Relaxed structures from a DFT study of the aqueous cleavage of the Al-N bond of Al(OH)2(H2O)-NHAl(OH)2(H2O) (a cluster model of AlN) by water; 3 further explicit waters, hydrolysis

They can include metastable forms and fragments. Learned potentials proposed many of the starting structures.

The reactants' complex (2 Al, 17 H, 1 N and 10 O atoms, singlet), relaxed in B3LYP-D4 in a continuum of water:
30
pbc="F F F"
O 1.582 -0.498 -1.533
Al 1.407 -0.79 0.201
O 2.756 0.024 0.994
O 1.162 -2.466 0.668
N -0.255 0.024 0.662
Al -1.702 -0.117 -0.63
O -1.66 -1.518 -1.71
O -2.98 1.098 -0.545
O -2.754 -1.253 0.612
O -1.291 -3.327 1.286
O -0.588 0.96 -1.884
O 0.153 3.282 -0.797
O 2.402 2.685 0.63
H 2.455 -0.272 -1.881
H 2.927 -0.173 1.925
H 1.841 -3.129 0.486
H 0.963 3.061 -0.267
H -0.074 1.024 0.807
H -1.151 -1.418 -2.524
H -2.844 1.904 -1.058
H -3.104 -0.816 1.404
H -2.252 -2.07 0.927
H -0.355 -3.046 1.078
H -1.295 -3.534 2.233
H -0.362 1.866 -1.526
H 0.294 0.491 -1.956
H 3.196 3.027 0.194
H -0.497 3.59 -0.148
H 2.577 1.715 0.772
H -0.553 -0.324 1.579

The products' complex (2 Al, 17 H, 1 N and 10 O atoms, singlet), relaxed in B3LYP-D4 in a continuum of water:
30
pbc="F F F"
O 1.625 -2.008 1.31
Al -0.107 -1.782 1.439
O -0.5 -0.14 1.968
O -0.877 -3.04 2.368
N -0.674 -1.891 -0.403
Al -0.353 1.8 -1.214
O 0.424 0.372 -1.894
O 0.053 3.322 -1.96
O 0.237 1.815 0.521
O 2.847 1.89 0.706
O -3.358 -0.718 -0.512
O -2.092 1.577 -1.154
O 2.731 -0.433 -0.639
H 2.158 -2.004 2.116
H -1.361 0.019 2.379
H -3.949 -0.936 -1.247
H -1.805 -2.932 2.618
H -0.497 -2.805 -0.829
H 0.379 0.234 -2.85
H 0.986 3.547 -2.075
H -0.076 1.04 1.127
H 1.233 1.912 0.66
H 3.192 1.748 1.601
H 2.939 1.012 0.24
H -2.925 0.139 -0.772
H -1.688 -1.696 -0.489
H -0.209 -1.176 -0.995
H -2.639 2.34 -0.923
H 1.931 -0.166 -1.155
H 2.376 -1.039 0.059

A reactant or product on its own (8 H and 4 O atoms, singlet), relaxed in B3LYP-D4 in a continuum of water:
12
pbc="F F F"
O 0.576 -1.464 -1.14
O -1.816 -0.194 -0.668
O 1.838 0.282 0.57
O -0.598 1.375 1.236
H 0.926 -1.328 -2.034
H 1.121 -0.878 -0.557
H -2.439 -0.839 -0.302
H -1.007 -0.716 -0.898
H 2.211 -0.14 1.358
H 1.012 0.731 0.883
H -1.124 0.866 0.569
H -0.7 2.305 0.983
